Relaxed surfaces of NiFe2O4 (P4122)

Miller indices refer to the conventional cell with roughly a = 5.9 Å, c = 8.3 Å. A slab's termination, or an adsorbate's site, needn't be the most stable one. Unless it was free, the lattice is the bulk crystal's, which may come from another functional.

A (110) slab (24 Fe, 12 Ni and 48 O atoms, net moment 24 μB), relaxed in r2SCAN:
84
Lattice="8.3007 0 0 0 8.3095 0 0 0 26.5796" pbc="T T F"
O 7.396 1.935 7.961
O 0.945 4.026 8.029
O 7.13 6.2 8.029
O 3.221 6.328 8.042
O 5.161 8.169 8.017
O 1.197 0.072 8.063
Ni 7.336 4.067 8.143
Fe 7.748 7.914 8.05
O 3.047 1.85 8.194
Ni 1.084 2.103 8.156
O 5.385 4.288 8.19
Fe 5.13 6.148 8.191
Fe 3.196 8.269 8.214
Fe 6.033 1.22 8.973
Fe 2.045 5.159 8.956
O 7.304 8.255 10.027
Fe 3.059 2.135 10.12
O 3.146 4.118 10.136
Fe 5.19 4.137 10.145
O 3.125 0.022 10.172
O 1.087 1.998 10.165
O 5.083 2.164 10.231
O 7.214 4.146 10.152
O 0.999 6.245 10.161
O 5.218 6.169 10.158
Ni 7.259 6.158 10.158
Ni 1.104 8.289 10.186
Fe 0.001 3.085 11.216
Fe 4.169 7.25 11.272
Fe 1.067 6.188 12.148
O 3.143 2.108 12.157
Ni 5.181 2.078 12.237
Ni 3.1 4.141 12.202
O 5.141 4.124 12.168
O 7.326 6.291 12.183
O 0.97 8.22 12.199
Fe 7.243 8.306 12.152
O 5.288 0.032 12.268
O 7.238 1.974 12.285
O 1.051 4.196 12.307
O 3.033 6.177 12.271
Fe 2.087 1.032 13.255
Fe 6.217 5.187 13.263
O 7.253 0.042 14.211
O 5.271 2.022 14.247
O 3.016 4.187 14.25
O 1.066 6.129 14.233
O 0.978 2.136 14.335
O 7.334 4.065 14.319
Ni 3.124 6.233 14.281
Ni 5.204 8.296 14.316
Fe 7.237 2.034 14.37
Fe 1.061 4.151 14.366
O 5.162 6.262 14.361
O 3.163 8.279 14.35
Fe 4.135 3.095 15.246
Fe 0.003 7.24 15.302
Ni 7.2 4.135 16.332
O 5.18 4.177 16.346
O 3.221 6.319 16.287
Ni 1.045 2.003 16.36
O 3.086 2.015 16.36
O 7.305 2.09 16.357
O 7.218 6.153 16.353
Fe 5.245 6.289 16.398
O 1.09 8.301 16.366
Fe 3.114 8.292 16.373
O 5.159 8.273 16.382
O 1 4.1 16.49
Fe 2.271 5.375 17.545
Fe 6.259 1.005 17.562
O 2.919 0.133 18.327
Fe 3.174 1.993 18.327
Fe 5.108 4.115 18.304
O 5.258 6.004 18.324
Ni 7.22 6.258 18.362
Ni 0.968 8.222 18.375
O 1.174 2.046 18.489
O 5.083 2.173 18.476
Fe 0.556 3.76 18.468
O 3.144 4.014 18.501
O 7.108 4.227 18.455
O 7.359 8.181 18.489
O 0.909 6.089 18.557

A (110) slab (24 Fe, 12 Ni and 48 O atoms, net moment 22.9 μB), relaxed in r2SCAN with the first 28 atoms held:
84
Lattice="8.3007 0 0 0 8.3095 0 0 0 25.6134" pbc="T T F"
O 3.092 0.065 11.22
O 1.101 2.046 11.243
O 7.2 4.186 11.243
O 5.209 6.167 11.22
Ni 1.039 0 11.282
Fe 3.08 2.077 11.313
O 5.128 2.142 11.301
O 3.173 4.09 11.301
Fe 5.221 4.155 11.313
Ni 7.262 6.232 11.282
O 1.001 6.264 11.344
O 7.3 8.278 11.344
Fe 0 3.116 12.312
Fe 4.15 7.271 12.324
Fe 7.23 0 13.323
O 3.15 2.109 13.292
O 5.151 4.123 13.292
Fe 1.07 6.232 13.323
O 7.323 6.297 13.335
O 0.978 8.245 13.335
O 5.251 0.031 13.392
O 7.242 2.013 13.416
Ni 5.189 2.077 13.354
O 1.059 4.219 13.416
Ni 3.111 4.155 13.354
O 3.049 6.201 13.392
Fe 2.081 1.039 14.393
Fe 6.22 5.193 14.393
Ni 5.215 0.028 7.228
O 7.199 0.209 7.161
O 5.392 2.016 7.167
O 0.843 2.274 7.196
O 7.458 3.958 7.196
O 2.908 4.217 7.167
O 1.102 6.023 7.161
Ni 3.086 6.204 7.228
O 5.015 6.401 7.232
O 3.286 8.14 7.232
Fe 7.259 2.069 7.284
Fe 1.041 4.163 7.284
Fe 4.15 3.116 8.077
Fe 0 7.271 8.08
Fe 3.057 0.022 9.095
Fe 5.244 6.21 9.095
O 1.087 0.021 9.222
O 3.107 2.029 9.247
Ni 1.046 2.07 9.209
O 5.194 4.204 9.247
Ni 7.255 4.162 9.209
O 7.213 6.212 9.222
O 3.166 6.294 9.24
O 5.134 8.248 9.24
O 7.318 2.13 9.253
O 0.983 4.102 9.253
Fe 6.223 1.029 10.257
Fe 2.078 5.203 10.257
O 7.237 0.06 15.427
Fe 7.324 2.088 15.404
Fe 0.977 4.144 15.404
O 1.064 6.172 15.427
Ni 3.106 6.267 15.412
Ni 5.195 8.274 15.412
O 5.29 1.989 15.524
O 1.023 2.118 15.477
O 7.278 4.114 15.477
O 3.011 4.243 15.524
O 5.135 6.266 15.467
O 3.165 8.276 15.467
Fe 4.15 3.116 16.547
Fe 0 7.271 16.56
Fe 3.003 0.034 17.394
Fe 5.297 6.198 17.394
Ni 1.073 2 17.477
O 7.384 2.253 17.509
O 0.917 3.979 17.509
Ni 7.228 4.232 17.477
O 1.133 0.031 17.576
O 3.114 1.967 17.647
O 5.186 4.266 17.647
O 7.167 6.201 17.576
O 3.295 6.378 17.619
O 5.006 8.164 17.619
Fe 5.771 1.486 17.731
Fe 2.529 4.746 17.731

A (001) slab (16 Fe, 8 Ni and 32 O atoms, net moment 15.3 μB), relaxed in r2SCAN with the first 26 atoms held:
56
Lattice="5.8695 0 0 0 5.8695 0 0 0 29.7849" pbc="T T F"
Ni 4.4 0 11.289
O 5.798 1.486 11.258
Fe 4.448 2.935 11.289
O 5.798 4.383 11.321
O 2.992 4.375 11.354
Fe 1.463 1.463 12.328
O 4.375 2.992 13.302
O 4.383 5.798 13.335
O 1.495 2.992 13.431
Ni 0 4.4 13.367
Fe 2.935 4.448 13.367
O 1.486 5.798 13.398
Fe 4.406 1.463 14.405
Ni 1.469 0 15.444
Fe 1.421 2.935 15.444
O 0.071 4.383 15.413
O 2.878 4.375 15.379
O 0.071 1.486 15.476
O 2.878 1.495 15.509
Fe 4.406 4.406 16.483
O 1.486 0.071 17.49
Fe 2.935 1.421 17.521
Ni 0 1.469 17.521
O 1.495 2.878 17.457
O 4.383 0.071 17.553
O 4.375 2.878 17.586
O 0.277 1.575 7.214
O 2.672 1.578 7.242
O 0.182 4.332 7.172
O 2.73 4.323 7.159
Ni 1.462 5.858 7.239
Fe 1.439 2.964 7.272
Fe 4.388 4.371 8.077
O 4.393 0.045 9.193
O 1.493 0.09 9.238
Fe 2.991 1.422 9.165
Ni 0.011 1.482 9.216
O 1.493 2.874 9.271
O 4.38 2.893 9.269
Fe 1.465 4.426 10.274
O 3.005 1.49 11.236
Fe 1.451 4.407 18.522
Fe 4.464 2.933 19.543
O 5.762 1.456 19.595
O 2.988 4.358 19.607
Ni 4.412 5.813 19.582
O 3.001 1.46 19.698
O 5.831 4.371 19.656
Fe 1.363 1.446 20.747
Fe 2.832 4.386 21.542
O 4.371 3.118 21.696
Ni 0.075 4.381 21.661
O 4.372 5.628 21.738
O 1.542 2.992 21.8
O 1.535 5.772 21.793
Fe 3.699 1.436 21.879

A (210) slab (32 Fe, 16 Ni and 64 O atoms, net moment 32 μB), relaxed in r2SCAN:
112
Lattice="8.3095 0 0 0 13.1245 0 0 0 24.7367" pbc="T T F"
O 4.206 3.547 7.128
O 4.282 9.725 7.104
Ni 2.488 9.924 7.423
O 5.854 6.236 7.628
O 2.217 11.741 7.666
Fe 4.221 5.239 7.838
O 2.284 5.432 7.849
Ni 4.223 11.744 7.791
Fe 5.21 8.29 7.857
O 6.119 11.96 7.858
Fe 3.479 2.274 8.087
O 4.272 0.632 8.409
O 8.257 0.778 8.432
Fe 6.345 0.541 8.538
O 0.077 7.31 8.463
O 3.858 7.328 8.636
Fe 1.934 7.081 8.66
Fe 7.179 6.004 8.947
Fe 1.06 12.465 8.92
O 1.949 9.12 9.031
O 6.305 2.498 9.081
O 1.944 2.651 9.097
O 6.299 9.139 9.138
Fe 8.225 2.589 9.188
Ni 8.29 9.129 9.16
O 8.239 4.505 9.591
Ni 2.027 4.601 9.684
O 4.156 4.639 9.73
Ni 6.24 11.132 9.685
O 8.294 11.089 9.7
O 4.169 11.189 9.741
O 2.123 0.057 10.359
Fe 5.254 3.283 10.408
Fe 3.1 9.796 10.396
Fe 4.111 13.059 10.361
O 6.164 13.093 10.408
O 2.065 6.489 10.492
Ni 4.123 6.554 10.464
O 6.192 6.596 10.483
O 4.082 1.908 11.006
Fe 6.202 8.478 11.022
O 0.033 2.009 11.054
Fe 2.085 1.973 11.063
O 8.243 8.591 11.089
O 4.199 8.481 11.164
O 2.001 3.873 11.604
O 6.296 10.434 11.614
Fe 8.301 10.558 11.618
Ni 8.288 3.954 11.696
O 2.004 10.499 11.749
Fe 7.236 0.653 11.787
O 6.27 3.953 11.826
Fe 0.997 7.219 11.819
O 0.042 12.402 12.344
Ni 2.068 12.468 12.324
O 4.089 12.547 12.275
Ni 6.223 5.907 12.413
O 4.197 5.973 12.393
O 8.243 5.827 12.462
O 2.115 1.297 12.911
Fe 3.081 4.596 12.949
Fe 5.151 11.156 12.918
Ni 4.133 1.296 13.04
O 6.159 7.875 12.987
O 6.156 1.377 13.133
Fe 4.146 7.816 13.119
O 2.142 7.941 13.123
O 4.088 9.784 13.648
O 0.044 9.893 13.573
O 4.188 3.241 13.682
Fe 6.24 3.277 13.674
O 8.237 3.342 13.731
Fe 2.047 9.896 13.714
O 6.22 11.885 14.245
Fe 1.1 1.967 14.328
O 2.009 5.281 14.328
Fe 7.254 8.579 14.341
O 2.037 11.778 14.254
Ni 8.278 11.821 14.273
O 6.278 5.192 14.378
Fe 8.265 5.316 14.376
O 0.001 0.61 15.006
O 0.014 7.186 14.995
O 4.139 7.285 15.037
Ni 6.182 0.649 15.052
O 4.084 0.745 15.145
Ni 2.085 7.243 15.052
Fe 4.07 2.66 15.549
O 6.099 2.599 15.639
O 2.144 9.236 15.599
Ni 4.135 9.245 15.577
O 2.15 2.752 15.656
O 6.104 9.254 15.706
Fe 5.214 5.91 15.816
Fe 3.024 12.37 15.79
O 8.013 11.046 16.101
Fe 6.089 11.293 16.077
Fe 2.19 4.709 16.199
O 4.102 4.472 16.305
O 0.118 4.618 16.328
O 4.232 11.064 16.274
Fe 7.634 2.976 16.649
Fe 0.066 0.011 16.898
O 1.964 6.414 16.879
Ni 0.068 6.63 16.946
Fe 1.055 10.084 16.88
O 6.439 12.942 16.888
O 6.372 6.633 17.07
O 1.699 12.138 17.109
Ni 6.643 8.451 17.314
O 0.051 1.703 17.609
O 0.128 8.65 17.632

A (211) slab (40 Fe, 20 Ni and 80 O atoms, net moment 39.2 μB), relaxed in r2SCAN with the first 50 atoms held:
140
Lattice="10.1734 0 0 -3.4007 11.2421 0 0 0 26.6171" pbc="T T F"
Fe 8.48 0.248 11.137
Fe 6.784 5.879 11.141
O 5.9 2.573 11.372
O 5.001 5.34 11.433
O 4.2 8.139 11.39
O 0.781 2.595 11.493
O -0.015 5.288 11.476
O -0.865 8.239 11.495
O -1.681 10.927 11.519
O 3.32 10.96 11.489
Fe -0.004 9.937 12.038
Ni 1.697 4.34 12.076
O 3.409 3.374 12.648
O 2.58 6.089 12.644
O 4.281 0.427 12.686
O 8.566 3.312 12.675
O 1.673 9.025 12.683
O 6.847 8.983 12.699
O 9.399 0.525 12.76
O 7.645 6.137 12.781
Fe 6.783 2.807 13.021
Fe 5.087 8.429 13.011
Ni -0.848 5.105 13.33
Ni 4.241 5.108 13.328
Ni -1.697 7.918 13.331
Fe -2.574 10.695 13.349
Fe 2.567 10.76 13.309
Fe 0.004 2.32 13.369
Fe 3.398 1.79 13.644
Fe 1.693 7.401 13.64
O 1.615 1.251 13.936
O 0.814 4.05 13.893
O -0.887 9.727 13.875
O 6.772 1.199 13.979
O 5.922 4.15 13.998
O 5.106 6.838 14.022
O -0.067 6.871 13.992
O 4.168 9.748 13.996
Fe 6.783 5.849 14.541
Ni 8.484 0.251 14.579
O 9.367 2.001 15.147
O 3.46 4.894 15.202
O 8.46 4.937 15.186
O 7.667 7.58 15.189
O 1.779 10.465 15.178
O 6.795 10.527 15.151
O 4.259 2.049 15.284
O 2.612 7.678 15.263
Fe 1.701 4.34 15.514
Fe -0.004 9.96 15.524
Ni 1.913 1.374 7.441
O 3.46 0.389 7.634
O 2.666 3.033 7.639
O 1.927 5.954 7.687
O 1.091 8.814 7.678
O 8.592 0.227 7.757
O 6.892 5.955 7.758
O 6.159 8.696 7.815
O 7.807 3.135 7.865
Fe 5.22 5.45 8.215
Fe 3.502 10.959 8.221
Fe 2.279 7.614 8.294
Ni 4.223 2.044 8.37
Ni 9.284 2.009 8.372
Ni 8.467 4.89 8.395
Fe 7.624 7.61 8.441
Fe 6.638 10.39 8.422
Fe 1.763 4.39 8.542
Fe 0.071 10.005 8.547
O 0.758 0.931 8.842
O -1.75 9.442 8.834
O -0.03 3.818 8.934
O -0.988 6.659 8.907
O 5.912 1.092 8.954
O 5.111 3.761 8.97
O 4.167 6.731 8.981
O 3.407 9.296 8.957
Fe 6.825 2.802 9.438
Ni 5.088 8.41 9.563
O 3.445 1.828 10.21
O 8.485 1.863 10.202
O 7.67 4.522 10.213
O 1.741 7.398 10.199
O 6.783 7.481 10.204
O 5.969 10.154 10.207
O 2.634 4.616 10.257
O 0.859 10.238 10.285
Fe 1.682 1.268 10.508
Fe -0.049 6.884 10.484
Ni 5.083 0.77 10.833
Fe -0.787 3.624 10.774
Fe 3.371 6.409 10.844
Ni -2.516 9.198 10.815
Ni 2.529 9.182 10.814
Fe 4.226 3.544 10.866
Ni 0.841 1.012 15.839
Ni 5.941 1.03 15.839
Ni 5.101 3.818 15.836
Fe 4.222 6.602 15.823
Fe -0.855 6.661 15.808
Fe 3.394 9.49 15.855
Fe 6.799 8.949 16.126
Fe 8.514 3.321 16.179
O 5.888 5.647 16.376
O 4.192 11.19 16.402
O 2.521 0.056 16.469
O 1.72 2.743 16.462
O 6.742 2.79 16.463
O 0.793 5.668 16.456
O -0.027 8.347 16.455
O 5.012 8.405 16.454
Fe 3.42 1.756 17.13
Ni 1.68 7.39 17.102
O 5.068 0.862 17.727
O 4.285 3.456 17.705
O -0.701 3.622 17.749
O -1.631 6.35 17.746
O 3.409 6.451 17.696
O 2.593 9.117 17.695
O 0.034 0.799 17.802
O -2.454 9.218 17.788
Fe 8.403 0.268 18.099
Fe 6.739 5.811 18.085
Fe 0.853 2.552 18.208
Fe 6.202 2.621 18.335
Fe 0.069 5.37 18.268
Ni -0.775 8.173 18.304
Ni 4.241 8.164 18.298
Ni -1.633 11.01 18.292
Fe 3.269 4.774 18.457
Fe 1.514 10.418 18.456
O 2.376 1.545 18.777
O 0.681 7.038 18.835
O 1.582 4.289 18.912
O -0.131 9.916 18.947
O 7.409 1.458 18.983
O 6.533 4.278 18.969
O 5.846 7.171 19.04
O 5.012 9.875 19.054
Fe 6.512 8.858 19.155
